Relaxed point defects in Ga2GeS (I-42d)

Each is one defect in a periodic cell, named by the atoms that it adds and removes. Nearby atoms may have rearranged, and its site needn't be the most stable one. Unless it was free, the lattice is the bulk crystal's, which may come from another functional.

Ga in place of one S atom (Ga25Ge12S11, charge +3), relaxed in r2SCAN:
48
Lattice="2.7908 -8.3723 -5.6654 2.7908 8.3723 -5.6654 8.3723 -2.7908 5.6654" pbc="T T T"
Ge 5.529 -2.81 -8.626
Ga 7.031 -1.45 -7.357
Ga 4.099 1.454 -7.382
Ga 4.223 -4.13 -7.096
S 5.636 -5.514 -5.68
Ge 2.854 -2.738 -5.663
Ge 8.271 -2.662 -5.666
Ge 2.847 2.647 -5.655
S 5.594 5.527 -5.67
Ge 8.33 2.684 -5.615
Ga 5.488 0.05 -5.536
Ga 12.589 -4.189 -4.389
Ga 4.242 -6.941 -4.347
Ga 9.754 -1.319 -4.337
Ga 4.183 4.128 -4.298
Ga 7.008 -4.127 -4.219
Ga 4.066 -1.532 -3.951
Ga 7.087 1.506 -3.941
S 11.113 -2.791 -2.986
S 5.624 -8.339 -2.925
Ge 2.865 -5.569 -2.923
Ge 8.374 -5.546 -2.823
Ge 8.384 -0.121 -2.771
S 11.157 2.723 -2.822
S 5.557 -2.873 -2.696
Ge 2.745 0.091 -2.724
S 5.554 2.853 -2.748
Ga 9.817 -9.776 -1.493
Ga 6.977 -6.945 -1.428
Ga 9.769 -4.189 -1.413
Ga 1.399 -1.506 -1.403
Ga 9.746 1.341 -1.395
Ga 6.95 4.297 -1.4
Ga 4.167 -4.308 -1.346
Ga 6.971 -1.436 -1.34
Ga 4.219 1.403 -1.337
S 8.412 -8.371 -0.053
Ge 0.07 0.052 -0.074
Ge 5.622 0.012 0.006
S 8.334 2.804 -0.04
S 8.356 -2.83 0.056
Ga 9.775 -6.974 1.367
Ga 4.236 -1.389 1.377
Ga 9.74 -1.424 1.436
Ga 6.939 1.431 1.433
Ga 6.914 -4.218 1.46
Ge 5.564 -2.769 2.83
S 8.4 0.047 2.809

Ga in place of one S atom (Ga25Ge12S11, charge -1), relaxed in r2SCAN:
48
Lattice="2.7908 -8.3723 -5.6654 2.7908 8.3723 -5.6654 8.3723 -2.7908 5.6654" pbc="T T T"
Ge 5.528 -2.843 -8.585
Ga 6.756 -1.266 -7.248
Ga 4.398 1.198 -7.247
Ga 4.152 -4.154 -7.096
S 5.593 -5.577 -5.721
Ge 8.203 -2.639 -5.7
S 11.132 -0.007 -5.689
Ge 2.996 2.64 -5.682
Ge 13.932 -2.778 -5.632
Ge 8.415 2.806 -5.578
S 5.6 5.575 -5.631
Ga 5.579 0.006 -5.366
Ga 4.16 -6.91 -4.293
Ga 6.998 -4.166 -4.258
Ga 12.523 -4.211 -4.296
Ga 9.661 -1.335 -4.265
Ga 4.198 -1.523 -4.219
Ga 6.987 1.489 -4.174
Ga 4.207 4.144 -4.249
S 5.565 -8.332 -2.895
Ge 2.794 -5.533 -2.868
S 11.094 -2.806 -2.926
Ge 8.372 -5.58 -2.847
S 5.567 -2.87 -2.763
Ge 2.796 -0.112 -2.818
Ge 8.389 0.066 -2.796
S 11.173 2.798 -2.81
S 5.599 2.871 -2.743
Ga 4.186 1.334 -1.457
Ga 9.784 -9.792 -1.425
Ga 6.944 -6.92 -1.413
Ga 4.208 -4.277 -1.361
Ga 9.779 -4.224 -1.421
Ga 1.382 -1.359 -1.351
Ga 6.991 -1.369 -1.44
Ga 9.877 1.287 -1.388
Ga 6.922 4.331 -1.391
Ge 11.132 -5.606 0.016
S 8.41 -2.766 -0.007
Ge 5.594 0 -0.029
S 8.348 2.787 -0.04
Ga 9.748 -6.979 1.387
Ga 6.984 -4.137 1.418
Ga 4.23 -1.363 1.408
Ga 9.887 -1.449 1.421
Ga 6.944 1.391 1.399
Ge 5.584 -2.758 2.834
S 8.4 -0.026 2.776

Ga in place of one S atom (Ga25Ge12S11, charge -3), relaxed in r2SCAN:
48
Lattice="2.7908 -8.3723 -5.6654 2.7908 8.3723 -5.6654 8.3723 -2.7908 5.6654" pbc="T T T"
Ge 5.641 -2.804 -8.471
Ge 5.482 2.776 -8.475
Ga 4.165 -4.125 -7.084
Ga 4.163 1.284 -7.061
Ga 6.959 -1.343 -7.042
S 5.556 -5.616 -5.687
Ge 8.351 -2.82 -5.743
Ga 5.57 -0.013 -5.7
S 11.118 -0.039 -5.702
S 5.574 5.567 -5.668
Ge 13.907 -2.809 -5.62
Ge 8.371 2.759 -5.599
Ga 7.008 -4.202 -4.284
Ga 4.254 -1.409 -4.319
Ga 9.632 -1.412 -4.281
Ga 6.859 1.371 -4.294
Ga 4.101 4.144 -4.267
Ga 4.114 -6.965 -4.219
Ga 12.567 -4.215 -4.172
S 5.611 -8.397 -2.913
S 11.068 -2.791 -2.901
Ge 2.777 -0.1 -2.88
Ge 8.357 0.083 -2.884
Ge 8.375 5.552 -2.854
Ge 8.342 -5.611 -2.844
S 5.566 -2.875 -2.814
S 5.569 2.829 -2.791
Ga 9.775 -4.246 -1.459
Ga 6.995 -1.368 -1.507
Ga 4.16 1.326 -1.482
Ga 9.753 -9.823 -1.422
Ga 6.929 -6.958 -1.426
Ga 4.192 -4.301 -1.414
Ga 1.362 -1.345 -1.391
Ga 9.76 1.359 -1.414
Ga 6.985 4.191 -1.395
Ge 5.588 -0.028 -0.067
Ge 11.181 -0.001 -0.095
Ge 11.124 -5.581 0.018
S 8.396 -2.779 -0.049
S 8.368 2.766 0.032
Ga 9.783 -6.997 1.369
Ga 6.976 -4.164 1.356
Ga 4.235 -1.406 1.379
Ga 9.858 -1.391 1.384
Ga 6.91 1.364 1.4
S 8.359 -5.569 2.817
S 8.355 -0.025 2.812

Ga in place of one S atom (Ga25Ge12S11, charge +2, atomic moments summing to 0.6 μB), relaxed in r2SCAN:
48
Lattice="2.7908 -8.3723 -5.6654 2.7908 8.3723 -5.6654 8.3723 -2.7908 5.6654" pbc="T T T"
Ge 5.55 -2.834 -8.633
Ga 4.175 1.374 -7.359
Ga 6.961 -1.396 -7.343
Ga 4.224 -4.122 -7.097
S 5.624 -5.516 -5.669
Ge 2.892 -2.686 -5.668
Ge 8.265 -2.645 -5.69
Ge 2.881 2.634 -5.672
S 5.587 5.54 -5.666
Ga 5.521 0.023 -5.605
Ge 8.291 2.67 -5.607
Ga 12.565 -4.204 -4.355
Ga 4.209 -6.934 -4.329
Ga 9.751 -1.305 -4.337
Ga 4.196 4.111 -4.297
Ga 7.022 -4.119 -4.226
Ga 4.145 -1.444 -3.976
Ga 7.011 1.409 -3.977
S 11.103 -2.789 -2.983
S 5.608 -8.341 -2.929
Ge 2.833 -5.549 -2.925
Ge 8.376 -5.544 -2.817
Ge 8.406 -0.097 -2.759
S 11.163 2.745 -2.826
Ge 8.347 5.604 -2.831
S 5.568 -2.861 -2.704
Ge 2.743 0.048 -2.716
S 5.554 2.826 -2.741
Ga 9.812 -9.784 -1.481
Ga 6.954 -6.934 -1.429
Ga 4.157 -4.3 -1.357
Ga 9.781 -4.181 -1.413
Ga 1.374 -1.461 -1.377
Ga 9.792 1.332 -1.395
Ga 6.94 4.287 -1.402
Ga 6.989 -1.427 -1.342
Ga 4.193 1.387 -1.336
S 8.416 -8.343 -0.058
Ge 0.025 0.037 -0.034
Ge 5.617 0.008 0.004
S 8.337 2.792 -0.045
S 8.351 -2.843 0.065
Ga 9.814 -6.93 1.354
Ga 4.233 -1.391 1.378
Ga 9.778 -1.435 1.436
Ga 6.937 1.423 1.434
Ga 6.892 -4.235 1.465
S 8.408 0.036 2.812

Ga in place of one S atom (Ga25Ge12S11, charge -2, atomic moments summing to 0.6 μB), relaxed in r2SCAN:
48
Lattice="2.7908 -8.3723 -5.6654 2.7908 8.3723 -5.6654 8.3723 -2.7908 5.6654" pbc="T T T"
Ge 5.592 -2.807 -8.513
Ge 5.539 2.818 -8.493
Ga 4.163 -4.131 -7.079
Ga 6.9 -1.322 -7.134
Ga 4.258 1.281 -7.139
S 5.574 -5.593 -5.689
Ge 8.306 -2.741 -5.706
S 11.133 -0.018 -5.688
Ge 2.889 2.743 -5.704
Ge 13.927 -2.785 -5.622
Ga 5.584 -0.003 -5.561
Ge 8.397 2.791 -5.584
S 5.594 5.586 -5.644
Ga 7.013 -4.185 -4.263
Ga 4.238 -1.453 -4.264
Ga 9.656 -1.366 -4.261
Ga 4.163 4.165 -4.252
Ga 4.137 -6.935 -4.24
Ga 12.559 -4.197 -4.223
Ga 6.922 1.433 -4.241
S 5.605 -8.359 -2.899
S 11.088 -2.788 -2.901
Ge 8.371 -5.591 -2.836
S 5.577 -2.864 -2.789
Ge 2.798 -0.095 -2.843
Ge 8.377 0.086 -2.838
S 5.593 2.86 -2.769
Ga 7.002 -1.363 -1.469
Ga 4.181 1.342 -1.462
Ga 9.774 -9.803 -1.418
Ga 6.946 -6.93 -1.41
Ga 4.206 -4.274 -1.38
Ga 9.786 -4.228 -1.427
Ga 1.377 -1.341 -1.372
Ga 9.817 1.335 -1.392
Ga 6.969 4.258 -1.382
Ge 11.135 -5.586 0.031
S 8.409 -2.766 -0.019
Ge 5.601 -0.005 -0.045
S 8.378 2.788 -0.001
Ga 9.77 -6.982 1.386
Ga 6.984 -4.146 1.392
Ga 4.247 -1.38 1.399
Ga 9.877 -1.414 1.412
Ga 6.94 1.389 1.399
S 8.373 -5.566 2.841
Ge 5.591 -2.787 2.831
S 8.383 -0.016 2.803

Ge in place of one S atom (Ga64Ge33S31, charge -2), relaxed in r2SCAN:
128
Lattice="11.1631 11.1631 0 -11.1631 11.1631 0 0 11.1631 11.3309" pbc="T T T"
S 2.778 2.786 0.009
Ge -5.584 5.587 -0.001
Ge -5.59 11.159 0.001
Ge 5.589 11.174 0.007
S 8.371 13.952 0.003
S -2.786 19.524 0.002
S 2.786 19.538 0.005
Ge -0.004 22.332 0.035
Ga -1.341 4.202 1.415
Ga -4.219 6.988 1.412
Ga 1.366 6.977 1.405
Ga -6.951 9.795 1.425
Ga -1.349 9.773 1.4
Ga 4.23 9.764 1.413
Ga -4.234 12.565 1.411
Ga 1.343 12.557 1.401
Ga 6.945 12.553 1.424
Ga -6.943 15.344 1.418
Ga 4.217 15.345 1.412
Ga -1.368 15.354 1.405
Ga -4.23 18.139 1.41
Ga 1.339 18.136 1.414
Ga -9.821 12.577 1.474
Ga -1.346 20.91 1.461
S -2.795 5.589 2.828
S 2.784 5.571 2.823
Ge -5.592 8.375 2.827
Ge 0 8.374 2.827
S 8.334 11.146 2.799
S -8.35 11.156 2.815
S -2.791 11.159 2.826
S 2.787 11.16 2.823
Ge -5.588 13.951 2.844
Ge -0.006 13.961 2.829
Ge 5.588 13.969 2.834
S -2.793 16.742 2.818
S 2.794 16.733 2.827
Ge -5.584 19.536 2.839
Ge 11.092 13.962 2.87
Ge 0.06 19.537 2.866
Ga -4.196 9.736 4.245
Ga 1.398 9.73 4.246
Ga -1.4 12.599 4.248
Ga 4.194 12.596 4.244
Ga -4.184 15.322 4.236
Ga -6.989 18.17 4.236
Ga -1.392 7.013 4.253
Ga -7.005 12.605 4.258
Ga -9.765 15.279 4.26
Ga 1.389 15.324 4.251
Ga 6.965 15.343 4.268
Ga -1.405 18.215 4.254
Ga 4.194 18.164 4.262
Ga -4.169 20.884 4.254
Ga 1.382 20.975 4.298
Ga -1.399 23.673 4.283
Ge 8.37 13.974 5.61
S -5.587 16.743 5.64
Ge 2.797 19.531 5.618
S -5.581 11.161 5.661
S -0.001 11.158 5.667
S 5.58 11.159 5.658
Ge -2.795 13.962 5.666
Ge 2.794 13.96 5.659
S 0 16.744 5.672
S 5.578 16.745 5.686
Ge -8.372 19.536 5.669
Ge -2.805 19.538 5.716
Ge 8.365 19.537 5.663
Ge -0.009 22.333 5.664
Ge 2.802 25.124 5.718
S -0.004 27.907 5.672
Ga -1.348 20.934 7.038
Ga 1.345 23.717 7.036
Ga -1.438 9.767 7.084
Ga -4.156 12.557 7.077
Ga 1.438 12.564 7.083
Ga 4.159 15.342 7.091
Ga -6.993 15.366 7.063
Ga -1.434 15.362 7.081
Ga -9.732 18.134 7.086
Ga -4.173 18.134 7.059
Ga 7.007 18.145 7.093
Ga 1.447 18.166 7.075
Ga -7.007 20.937 7.08
Ga 4.117 20.931 7.076
Ga -4.112 23.731 7.069
Ga -1.441 26.49 7.074
S -0.002 13.948 8.498
S -5.57 13.958 8.499
Ge -8.367 16.742 8.503
Ge 2.787 16.744 8.489
Ge 8.374 16.743 8.489
Ge -2.798 16.762 8.497
S -5.59 19.528 8.499
S 0.012 19.506 8.522
S 5.58 19.531 8.508
Ge -8.371 22.331 8.505
Ge -2.789 22.266 8.457
Ge 8.367 22.329 8.504
Ge 2.795 22.399 8.464
S -5.577 25.109 8.503
S -0.001 25.143 8.519
S -0.001 30.696 8.501
Ga -1.393 12.516 9.927
Ga -4.178 15.391 9.915
Ga 1.399 15.392 9.92
Ga -6.985 18.115 9.918
Ga -1.378 18.119 9.9
Ga 4.183 18.101 9.911
Ga -9.775 20.985 9.93
Ga -4.192 20.992 9.909
Ga 1.422 20.986 9.867
Ga 6.974 20.962 9.924
Ga -6.976 23.699 9.922
Ga -1.415 23.674 9.863
Ga 4.2 23.674 9.912
Ga 1.381 26.542 9.905
Ga -4.185 26.551 9.913
Ga -1.399 29.26 9.914
Ge 5.574 16.741 11.329
Ge -0.008 16.758 11.322
S -2.79 19.535 11.324
S 2.797 19.537 11.326
Ge -0.002 22.329 11.295
S -2.795 25.105 11.324
S 2.79 25.11 11.326
Ge 0.007 27.904 11.322
